Computed properties of Ca2Ni3As (R-3m)

Ca2Ni3As was modelled from Mg2Ni3As (R-3m; itself a constructed crystal) by replacing Mg by Ca.

Method
Structure relaxed by r2SCAN in the program VASP. Also run on that structure: the hybrid HSE06 (VASP). Relaxed separately: PBEsol (VASP) and the machine-learned potential PET-OMat-S.

Computing times, on virtual CPUs of a shared Intel Xeon server
Method | k-points | One run
r2SCAN (VASP) | 9×9×9 | not given
r2SCAN (GPAW) | 9×9×9 | 4 min on 8 CPUs
PBEsol (VASP) | 9×9×9 | not given
r2SCAN+rVV10 (VASP) | 9×9×9 | not given
HSE06 (VASP) | 8×8×8 | not given
PET-OMat-S | n/a | under 1 s on 1 CPU
PBEsol+DMFT (w2dynamics) | 10×10×10 | not given
One run is the wall time to compute the 6-atom cell from scratch, at fixed geometry with those k-points, plus any analysis of its bands, orbitals and charges, which differs between methods. HSE06 (VASP) takes its exact exchange from every second k-point along each axis. DMFT's k-points and times are for primitive cells, which can have fewer atoms, and one run covers its bands and all the iterations of its loop.

The properties listed below are for a state with no moment on Ni. HSE06 tends to make a metal's bands too wide and its moments too large, so a GGA is often nearer to measurement. The density of states is a broadened average over interpolated bands, and can be 20% or more from the value at the Fermi level itself.

Properties
Property | Method and value
Formation energy (eV/atom) | r2SCAN gives −0.387, PBEsol gives −0.414, PET-OMat-S gives −0.394
Volume per atom (Å³) | r2SCAN gives 15.88, PBEsol gives 15.51, PET-OMat-S gives 16.13
Bulk modulus (GPa) | PET-OMat-S gives 84
Density of states at E_F (states/eV per atom) | r2SCAN gives 0.54, HSE06 gives 0.37, PBEsol gives 0.55

It has no band gap in r2SCAN, and the states at the Fermi level are mainly Ni d. It has none in HSE06 either. VdW-DF2 in the program VASP disagrees on the volume per atom, giving 17.64 Å³. Dynamical mean-field theory (PBEsol+DMFT in w2dynamics; U = 8.5 eV and J = 0.93 eV on Ni d; a static U of 2 eV on As p) describes the paramagnet at 600 K. Such results depend on U and J, and some true Mott insulators stay metals. The paramagnet is a Fermi liquid. It has a mass enhancement of 1.3 and no large unscreened d moment.

Stability
At 0 K, PET-OMat-S finds no imaginary vibration in a supercell of 48 atoms.

Structure
The crystal is trigonal, R-3m (No. 166, hexagonal axes), with a = 5.191 Å, c = 12.248 Å. Its sites are Ca 6c (0, 0, 0.3763); Ni 9d (0, 1/2, 1/2); As 3a (0, 0, 0).